Relaxed structures from a DFT study of an O vacancy holding one H in amorphous In-Ga-Zn oxide (In:Ga:Zn = 2:3:1)

They can include metastable forms and reference structures, such as a clean host or a free molecule. Learned potentials proposed many of the starting structures, and made any amorphous part.

A periodic cell (Ga36HIn24O101Zn12, charge +1), relaxed in r2SCAN:
174
Lattice="13.1329 0 0 0 13.1329 0 0 0 13.1329" pbc="T T T"
O 9.528 3.793 0.208
O 3.796 1.908 0.275
Ga 9.927 1.946 0.416
In 7.376 3.8 0.46
In 7.322 7.329 0.486
O 12.546 9.122 0.517
Ga 3.95 12.51 0.47
O 0.429 0.076 0.662
Ga 5.174 9.385 0.739
O 10.308 11.564 0.651
Ga 7.068 0.038 0.795
O 3.612 5.135 0.825
O 11.759 5.357 0.816
Ga 12.749 1.673 0.888
O 8.193 1.53 1.115
In 8.379 10.354 1.14
O 4.966 11.126 1.135
Zn 2.71 6.802 1.212
In 12.575 7.254 1.171
O 0.743 3.035 1.388
O 2.083 10.685 1.443
O 9.13 6.703 1.583
O 11.112 1.044 1.651
Ga 9.967 5.01 1.656
O 3.838 8.399 1.731
O 5.786 3.222 1.788
O 6.691 9.017 1.793
Ga 4.402 1.702 2.021
O 3.338 0.063 2.062
O 6.085 6.412 2.137
O 7.528 11.925 2.112
O 0.995 6.258 2.198
Ga 11.048 12.287 2.181
O 5.925 0.677 2.385
O 8.276 4.246 2.45
Zn 12.98 4.491 2.443
In 1.336 12.409 2.438
In 4.619 4.785 2.689
O 12.545 11.322 2.739
Ga 2.863 9.685 2.754
O 9.488 9.894 2.85
Zn 9.795 8.025 2.959
In 7.295 2.263 3.073
Zn 5.444 8.019 3.107
O 3.51 2.84 3.178
O 11.08 4.873 3.218
O 11.836 8.043 3.178
In 5.686 11.736 3.19
O 1.396 8.827 3.518
In 7.568 5.896 3.592
O 0.874 0.877 3.716
Ga 12.764 9.701 3.737
O 9.927 12.428 3.664
Ga 1.829 2.413 3.796
O 3.375 6.326 3.801
Ga 1.65 6.986 3.8
O 4.218 10.236 3.834
O 0.889 3.928 4.013
Ga 8.843 10.896 4.24
O 8.918 2.155 4.281
O 5.809 4.951 4.391
O 8.791 7.326 4.431
Zn 11.812 6.575 4.467
O 1.918 11.684 4.465
Ga 10.105 0.852 4.617
O 7.001 10.664 4.598
O 11.49 2.14 4.856
O 6.155 2.371 4.901
In 10.207 3.833 4.886
O 4.761 12.596 4.904
O 5.706 7.86 4.986
O 0.545 6.455 5.133
O 8.328 4.748 5.412
Ga 3.509 11.307 5.391
Ga 1.395 0.07 5.457
O 12.582 10.118 5.473
In 4.546 1.361 5.554
O 2.46 1.735 5.624
Ga 0.993 4.745 5.63
In 4.521 6.142 5.63
Ga 6.025 9.515 5.72
Ga 6.756 3.833 5.875
O 11.053 5.629 5.917
O 9.638 10.617 5.875
Zn 9.232 6.427 6.086
O 10.388 0.225 6.33
In 11.501 11.593 6.32
O 2.671 4.588 6.421
O 4.372 10.049 6.517
O 13.064 0.271 6.551
Ga 11.612 1.739 6.675
Zn 8.859 9.277 6.845
O 0.119 3.64 6.879
O 5.669 4.913 6.926
O 2.586 12.289 6.906
O 10.477 3.357 7.126
O 3.522 7.162 7.145
O 7.521 2.6 7.311
Zn 1.865 2.732 7.263
O 6.981 9.374 7.308
O 9.429 7.66 7.505
O 4.818 1.208 7.627
Ga 3.688 8.862 7.749
In 11.89 4.972 7.799
Zn 1.373 11.092 7.905
O 0.454 6.343 8.072
O 1.919 9.282 8.102
Ga 8.979 3.367 8.153
In 2.467 5.681 8.226
O 12.578 11.481 8.305
O 11.672 1.424 8.466
Ga 6.327 1.804 8.488
O 8.405 5.087 8.461
Ga 13.012 0.192 8.624
O 1.425 1.349 8.732
In 3.41 0.175 8.807
In 6.378 5.354 8.778
Ga 0.819 8.004 8.8
Ga 9.047 6.752 9.043
Ga 6.58 8.919 9.044
O 2.404 3.699 9.155
O 10.832 5.945 9.272
O 4.74 8.795 9.299
O 5.929 3.372 9.402
O 4.314 5.438 9.371
O 7.172 7.201 9.43
O 12.511 8.743 9.64
O 1.999 11.946 9.677
O 7.138 0.653 9.776
O 9.291 2.717 9.856
Ga 4.133 3.423 9.888
O 4.735 11.78 9.866
O 2.065 7.132 10.026
Ga 1.073 2.724 10.063
O 12.522 3.554 10.131
Zn 12.186 10.705 10.076
H 4.147 5.836 10.249
O 7.484 10.129 10.161
O 4.157 1.568 10.325
Ga 11.452 7.371 10.253
O 9.698 7.921 10.423
O 12.47 0.158 10.501
In 11.188 1.861 10.454
Ga 3.272 11.131 10.757
In 6.519 12 10.84
Ga 8.073 1.82 10.89
Ga 8.948 9.447 11.115
O 10.382 10.691 11.107
In 4.157 7.867 11.166
Ga 1.188 6.531 11.526
O 12.442 6.569 11.567
O 3.045 9.566 11.625
O 1.43 1.972 11.676
O 4.205 3.842 11.706
O 9.57 1.055 11.824
O 0.1 10.955 11.756
In 0.953 12.989 11.763
Ga 4.999 1.851 11.982
O 6.792 2.496 12.003
O 1.237 4.77 12.005
Zn 9.677 12.279 12.029
In 12.256 4.449 12.102
O 2.852 12.229 12.207
Ga 4.744 5.5 12.427
O 5.752 8.504 12.412
O 7.798 11.967 12.494
O 11.705 2.439 12.619
O 5.539 0.108 12.671
O 6.602 5.529 12.668
O 8.638 8.911 12.835
Zn 11.577 10.472 12.817
In 1.336 9.697 12.901
O 1.581 7.577 12.975
In 2.356 3.37 13.07

A periodic cell (Ga36HIn24O101Zn12, charge +1), relaxed in HSE06:
174
Lattice="13.1329 0 0 0 13.1329 0 0 0 13.1329" pbc="T T T"
O 9.517 3.784 0.221
O 3.818 1.944 0.278
Ga 9.918 1.943 0.418
In 7.378 3.801 0.464
In 7.319 7.329 0.493
O 12.546 9.087 0.47
Ga 3.955 12.513 0.466
O 0.428 0.087 0.672
O 10.304 11.548 0.662
Ga 7.059 0.044 0.786
O 3.629 5.144 0.832
O 11.758 5.38 0.807
Ga 5.169 9.383 0.752
Ga 12.736 1.676 0.884
O 8.185 1.524 1.116
O 4.941 11.119 1.144
Zn 2.707 6.804 1.193
In 12.572 7.257 1.195
In 8.374 10.349 1.151
O 0.715 3.057 1.341
O 2.05 10.675 1.45
O 11.105 1.034 1.641
Ga 9.971 5.015 1.645
O 9.137 6.704 1.552
O 3.833 8.403 1.742
O 5.805 3.23 1.803
O 6.69 9.015 1.79
O 3.325 0.079 2.038
Ga 4.405 1.705 2.018
O 6.094 6.414 2.148
O 7.499 11.916 2.082
O 0.998 6.277 2.203
Ga 11.038 12.286 2.186
O 5.92 0.68 2.398
O 8.285 4.244 2.449
Zn 12.997 4.484 2.446
In 1.336 12.417 2.439
In 4.624 4.787 2.691
O 12.538 11.325 2.739
Ga 2.859 9.692 2.753
Zn 9.783 8.024 2.943
O 9.461 9.893 2.861
In 7.285 2.26 3.076
O 3.51 2.856 3.15
Zn 5.455 8.019 3.11
O 11.082 4.858 3.207
O 11.833 8.056 3.173
In 5.687 11.736 3.187
O 1.401 8.832 3.534
In 7.566 5.866 3.583
O 0.906 0.881 3.724
Ga 12.771 9.711 3.745
O 9.913 12.43 3.666
Ga 1.87 2.408 3.833
O 3.379 6.322 3.823
Ga 1.662 6.993 3.806
O 4.215 10.249 3.827
O 0.908 3.91 4.014
O 8.901 2.145 4.279
Ga 8.849 10.895 4.261
O 5.806 4.96 4.389
Zn 11.821 6.558 4.441
O 8.781 7.294 4.394
O 1.921 11.688 4.461
Ga 10.085 0.847 4.63
O 7.004 10.682 4.605
O 11.461 2.137 4.865
O 6.137 2.382 4.909
In 10.195 3.827 4.874
O 4.765 12.587 4.901
O 5.707 7.886 4.993
O 0.545 6.438 5.113
O 8.328 4.734 5.411
Ga 3.506 11.306 5.385
Ga 1.404 0.069 5.463
O 12.571 10.14 5.47
In 4.577 1.327 5.589
O 2.497 1.726 5.63
Ga 1.001 4.738 5.624
In 4.552 6.171 5.627
Ga 6.019 9.539 5.727
Ga 6.757 3.833 5.881
O 11.036 5.628 5.89
O 9.647 10.623 5.892
Zn 9.227 6.439 6.059
O 10.395 0.218 6.333
In 11.507 11.599 6.34
O 2.655 4.566 6.442
O 4.356 10.041 6.511
O 13.07 0.278 6.552
Ga 11.603 1.742 6.68
O 0.106 3.648 6.867
O 5.694 4.947 6.917
Zn 8.844 9.31 6.886
O 2.59 12.291 6.898
O 10.472 3.364 7.126
O 3.524 7.151 7.139
O 7.519 2.606 7.325
Zn 1.857 2.74 7.266
O 6.965 9.413 7.319
O 9.382 7.66 7.491
O 4.841 1.167 7.645
In 11.884 4.998 7.746
Ga 3.678 8.85 7.745
Zn 1.386 11.088 7.907
O 0.46 6.342 8.039
O 1.911 9.269 8.088
Ga 8.983 3.369 8.163
In 2.464 5.675 8.221
O 12.587 11.494 8.313
O 11.674 1.426 8.468
Ga 6.333 1.804 8.502
O 8.393 5.072 8.513
Ga 13.019 0.205 8.626
O 1.439 1.35 8.73
In 3.418 0.174 8.821
In 6.37 5.352 8.779
Ga 0.813 7.992 8.787
Ga 9.038 6.748 9.032
Ga 6.568 8.917 9.043
O 2.4 3.703 9.173
O 10.835 5.96 9.216
O 4.732 8.791 9.295
O 5.908 3.376 9.385
O 4.308 5.439 9.364
O 7.16 7.2 9.407
O 12.505 8.723 9.629
O 2.026 11.942 9.664
O 7.147 0.655 9.784
O 9.301 2.694 9.853
Ga 4.125 3.429 9.896
O 4.745 11.784 9.895
O 2.048 7.117 10.008
Ga 1.083 2.709 10.074
Zn 12.192 10.684 10.075
O 12.539 3.53 10.175
H 4.13 5.843 10.229
Ga 11.449 7.348 10.241
O 7.49 10.117 10.157
O 4.165 1.574 10.328
O 9.696 7.903 10.421
O 12.502 0.19 10.504
In 11.198 1.868 10.457
Ga 3.275 11.137 10.768
In 6.54 11.993 10.817
Ga 8.088 1.812 10.901
Ga 8.952 9.432 11.115
O 10.38 10.678 11.109
In 4.159 7.878 11.174
Ga 1.188 6.528 11.517
O 12.448 6.529 11.527
O 3.036 9.568 11.618
O 1.454 1.965 11.684
O 4.213 3.854 11.703
O 9.581 1.049 11.828
O 0.103 10.961 11.76
In 0.951 12.994 11.784
Ga 5.008 1.857 11.982
O 6.802 2.499 12.001
O 1.257 4.778 12.027
Zn 9.669 12.267 12.041
In 12.296 4.434 12.13
O 2.845 12.23 12.212
Ga 4.75 5.504 12.43
O 5.739 8.501 12.429
O 7.785 11.985 12.473
O 11.692 2.445 12.625
O 5.532 0.119 12.688
O 6.603 5.531 12.69
O 8.614 8.923 12.835
Zn 11.575 10.464 12.819
In 1.332 9.693 12.896
O 1.588 7.582 12.955
In 2.362 3.369 13.071

A periodic cell (Ga36HIn24O101Zn12, charge +1), relaxed in r2SCAN:
174
Lattice="13.1329 0 0 0 13.1329 0 0 0 13.1329" pbc="T T T"
Ga 4.947 8.97 0.192
Ga 4.121 12.176 0.297
O 3.784 1.954 0.409
O 9.684 3.785 0.357
Ga 10.044 1.912 0.471
In 7.535 3.669 0.608
O 12.522 9.12 0.561
O 0.529 0.038 0.692
In 7.667 7.262 0.709
O 10.308 11.567 0.654
Ga 7.119 0.162 0.836
O 3.814 5.237 0.763
Ga 12.87 1.645 0.943
O 11.887 5.314 0.94
In 8.236 10.411 0.96
Zn 2.692 6.751 1.066
O 8.285 1.579 1.161
O 6.503 9.007 1.225
In 12.597 7.261 1.25
O 2.175 10.634 1.335
O 0.881 2.977 1.491
O 3.771 8.342 1.534
O 11.221 1.007 1.702
O 9.483 6.784 1.65
Ga 10.081 5.006 1.806
O 5.805 3.313 1.896
O 7.164 11.825 1.936
O 3.79 12.786 1.997
Ga 4.488 1.628 2.057
O 1.076 6.263 2.219
Ga 11.13 12.258 2.161
O 6.327 6.681 2.358
In 1.459 12.322 2.39
Zn 13.087 4.489 2.471
O 6.09 0.839 2.553
O 8.354 4.378 2.595
In 4.868 5.1 2.584
Ga 2.947 9.612 2.65
O 9.207 9.847 2.728
O 12.607 11.285 2.774
Zn 5.58 8.415 2.988
Zn 9.944 8.135 3.07
In 7.21 2.496 3.334
O 11.179 4.858 3.345
O 11.94 8.087 3.287
In 5.599 11.961 3.299
O 3.595 2.37 3.47
O 4.495 10.139 3.458
O 9.869 12.438 3.548
O 0.849 0.764 3.635
O 1.524 8.828 3.555
Ga 1.788 2.315 3.811
In 7.657 6.006 3.845
O 3.498 6.364 3.795
Ga 1.761 6.959 3.813
Ga 12.907 9.709 3.831
O 0.964 3.886 4.029
Ga 8.835 10.922 4.16
O 8.932 2.184 4.325
O 5.882 4.975 4.415
O 2.001 11.67 4.429
Zn 11.893 6.527 4.509
Ga 10.087 0.829 4.573
O 8.975 7.411 4.565
O 7.01 10.852 4.58
O 11.473 2.098 4.9
O 5.904 7.985 4.912
In 10.223 3.823 4.979
O 4.696 12.704 5.018
O 0.634 6.4 5.117
O 6.145 2.47 5.153
Ga 1.272 0.016 5.436
In 4.382 1.556 5.516
O 8.36 4.789 5.572
In 4.702 6.319 5.572
O 12.747 10.194 5.553
Ga 3.452 11.483 5.562
O 2.266 1.652 5.685
Ga 0.983 4.676 5.672
Ga 6.079 9.651 5.658
O 9.743 10.496 5.696
O 11.134 5.587 5.98
Ga 6.757 3.926 6.13
Zn 9.39 6.429 6.196
O 10.308 0.158 6.281
O 4.316 10.036 6.288
In 11.487 11.566 6.348
O 2.616 4.392 6.507
O 12.977 0.2 6.57
Ga 11.505 1.682 6.713
Zn 8.861 9.235 6.71
O 0.028 3.557 6.867
O 3.377 7.179 6.915
O 5.723 5.183 7.007
O 2.468 12.262 6.971
O 10.386 3.333 7.212
O 7.029 9.624 7.238
Zn 1.76 2.672 7.325
O 7.454 2.652 7.474
Ga 3.555 8.878 7.49
O 4.688 1.233 7.63
O 9.459 7.721 7.554
In 11.89 4.873 7.878
O 0.458 6.26 7.972
O 1.819 9.227 8.025
Zn 1.29 11.058 7.987
In 2.512 5.647 8.175
Ga 8.903 3.455 8.286
O 12.499 11.46 8.36
O 11.566 1.335 8.488
Ga 6.172 1.833 8.56
O 8.215 5.115 8.645
Ga 12.96 0.166 8.684
Ga 0.673 7.944 8.67
O 1.343 1.362 8.804
In 3.357 0.216 8.891
Ga 6.529 9.091 8.918
In 6.148 5.505 9.02
Ga 8.91 6.782 9.025
O 4.659 8.957 8.997
O 10.737 5.902 9.216
O 5.648 3.45 9.294
O 2.31 3.752 9.278
O 7.101 7.406 9.292
O 4.085 5.859 9.536
O 12.389 8.673 9.561
O 1.936 11.957 9.701
O 4.674 11.825 9.848
O 6.988 0.696 9.875
O 9.246 2.743 9.955
Ga 3.989 3.495 10.012
O 1.78 7.143 10.033
Zn 12.127 10.617 10.085
Ga 1.016 2.732 10.159
O 12.45 3.546 10.171
Ga 11.343 7.304 10.213
O 7.364 10.15 10.229
O 4.075 1.61 10.44
O 9.609 7.87 10.423
In 11.134 1.855 10.469
In 3.775 7.757 10.473
O 12.441 0.188 10.555
Ga 3.258 11.09 10.757
Ga 8.026 1.79 10.946
H 6.036 5.524 10.931
Ga 8.888 9.427 11.046
In 6.36 11.946 11.024
O 10.329 10.656 11.086
O 2.816 9.44 11.342
Ga 0.987 6.494 11.536
O 12.258 6.496 11.579
O 1.415 1.989 11.763
O 4.204 3.89 11.805
O 0.017 10.937 11.754
In 0.944 12.977 11.76
O 9.584 1.069 11.865
Zn 9.716 12.285 11.995
Ga 4.96 1.902 12.066
O 6.776 2.54 12.074
O 1.152 4.761 12.079
In 12.162 4.404 12.188
O 4.846 7.443 12.226
O 2.821 12.224 12.177
Ga 5.161 5.497 12.34
O 7.848 12.05 12.504
O 11.776 2.377 12.688
O 4.984 10.684 12.665
O 5.57 0.181 12.776
O 8.655 8.88 12.778
In 1.285 9.652 12.819
Zn 11.505 10.4 12.819
O 1.437 7.535 12.961
In 2.408 3.447 13.102
O 6.874 5.506 13.093

A periodic cell (Ga36HIn24O101Zn12, charge +1), relaxed in HSE06:
174
Lattice="13.1329 0 0 0 13.1329 0 0 0 13.1329" pbc="T T T"
Ga 4.939 8.969 0.191
Ga 4.133 12.183 0.286
O 3.811 1.978 0.42
O 9.67 3.774 0.371
Ga 10.034 1.909 0.465
O 12.519 9.088 0.522
In 7.532 3.666 0.62
O 0.54 0.053 0.698
In 7.663 7.251 0.701
O 10.299 11.553 0.662
Ga 7.114 0.157 0.834
O 3.832 5.244 0.769
Ga 12.857 1.646 0.936
O 11.888 5.33 0.927
In 8.219 10.4 0.967
O 8.278 1.568 1.138
Zn 2.696 6.751 1.056
O 6.499 8.989 1.21
In 12.613 7.257 1.255
O 2.136 10.63 1.347
O 0.854 2.996 1.44
O 3.764 8.354 1.532
O 9.474 6.773 1.624
O 11.213 0.994 1.686
Ga 10.087 5.004 1.793
O 5.818 3.321 1.919
O 7.126 11.81 1.911
O 3.803 12.78 1.984
Ga 4.486 1.602 2.065
O 1.082 6.271 2.223
Ga 11.11 12.258 2.165
O 6.341 6.683 2.362
In 1.434 12.318 2.396
Zn 13.106 4.48 2.467
O 6.098 0.837 2.562
O 8.363 4.365 2.594
In 4.886 5.118 2.58
Ga 2.942 9.621 2.646
O 9.186 9.855 2.737
O 12.591 11.281 2.762
Zn 9.937 8.135 3.034
Zn 5.588 8.421 2.989
O 11.183 4.835 3.33
O 11.938 8.089 3.268
In 5.598 11.959 3.299
In 7.185 2.5 3.356
O 4.49 10.149 3.447
O 3.612 2.316 3.494
O 1.525 8.831 3.558
O 9.865 12.438 3.563
O 0.865 0.759 3.651
In 7.669 5.972 3.823
O 3.509 6.37 3.8
Ga 1.775 6.966 3.813
Ga 12.902 9.708 3.822
Ga 1.819 2.29 3.867
O 0.998 3.865 4.022
Ga 8.839 10.918 4.18
O 8.911 2.18 4.322
O 5.886 4.993 4.41
O 2.001 11.67 4.421
Zn 11.902 6.51 4.479
O 8.982 7.369 4.508
Ga 10.056 0.827 4.592
O 7.012 10.867 4.59
O 11.436 2.095 4.92
O 5.904 8.018 4.917
In 10.211 3.823 4.971
O 4.698 12.689 5.017
O 0.638 6.382 5.095
O 6.127 2.493 5.172
Ga 1.275 0.001 5.453
In 4.4 1.527 5.537
O 12.72 10.208 5.532
O 8.363 4.783 5.571
In 4.733 6.347 5.563
Ga 3.446 11.476 5.554
O 2.284 1.635 5.706
Ga 1.005 4.67 5.655
Ga 6.074 9.675 5.668
O 9.738 10.514 5.725
O 11.117 5.592 5.952
Ga 6.764 3.937 6.146
Zn 9.388 6.46 6.163
O 10.297 0.15 6.293
O 4.305 10.034 6.287
In 11.492 11.574 6.358
O 2.615 4.384 6.518
O 12.968 0.195 6.569
Ga 11.465 1.678 6.729
Zn 8.845 9.301 6.786
O 0.029 3.584 6.853
O 3.394 7.173 6.906
O 5.748 5.217 7
O 2.461 12.256 6.956
O 10.385 3.344 7.217
Zn 1.745 2.681 7.329
O 7.003 9.66 7.259
O 7.458 2.667 7.491
O 9.412 7.731 7.54
Ga 3.552 8.869 7.486
O 4.706 1.201 7.643
In 11.893 4.91 7.823
O 0.479 6.266 7.968
O 1.818 9.218 8.015
Zn 1.305 11.055 8.001
In 2.523 5.645 8.164
Ga 8.91 3.469 8.301
O 12.509 11.468 8.367
O 11.564 1.332 8.496
Ga 6.177 1.839 8.567
Ga 12.963 0.174 8.684
O 8.207 5.114 8.686
Ga 0.679 7.942 8.677
O 1.352 1.359 8.8
In 3.374 0.215 8.91
Ga 6.512 9.095 8.93
In 6.138 5.512 9.02
Ga 8.898 6.788 9.016
O 4.645 8.956 9
O 10.744 5.919 9.161
O 5.621 3.461 9.264
O 2.31 3.754 9.288
O 7.088 7.41 9.283
O 4.079 5.88 9.522
O 12.386 8.658 9.558
O 1.97 11.957 9.694
O 6.997 0.708 9.882
O 4.686 11.828 9.872
O 9.258 2.736 9.957
Ga 3.984 3.493 10.018
O 1.779 7.153 10.042
Zn 12.125 10.603 10.086
Ga 1.023 2.717 10.159
O 12.465 3.522 10.208
Ga 11.34 7.286 10.202
O 7.37 10.147 10.23
O 4.091 1.614 10.445
O 9.609 7.861 10.417
In 11.143 1.858 10.473
In 3.765 7.761 10.473
O 12.473 0.215 10.555
Ga 3.269 11.092 10.774
H 6.024 5.535 10.932
Ga 8.039 1.796 10.953
Ga 8.89 9.415 11.05
In 6.377 11.951 11.014
O 10.326 10.646 11.088
O 2.808 9.445 11.345
Ga 0.985 6.494 11.535
O 12.265 6.46 11.543
O 1.437 1.982 11.759
O 4.202 3.894 11.805
O 0.02 10.942 11.758
In 0.947 12.977 11.775
O 9.592 1.061 11.857
Zn 9.704 12.273 12.005
Ga 4.974 1.911 12.069
O 6.785 2.55 12.073
O 1.174 4.771 12.095
In 12.205 4.391 12.203
O 4.825 7.446 12.223
O 2.818 12.228 12.182
Ga 5.155 5.5 12.347
O 7.838 12.041 12.502
O 11.765 2.382 12.691
O 4.969 10.68 12.666
O 5.576 0.187 12.773
O 8.638 8.881 12.779
In 1.279 9.649 12.817
Zn 11.503 10.397 12.823
O 1.434 7.535 12.957
In 2.409 3.429 13.092
O 6.867 5.5 13.098
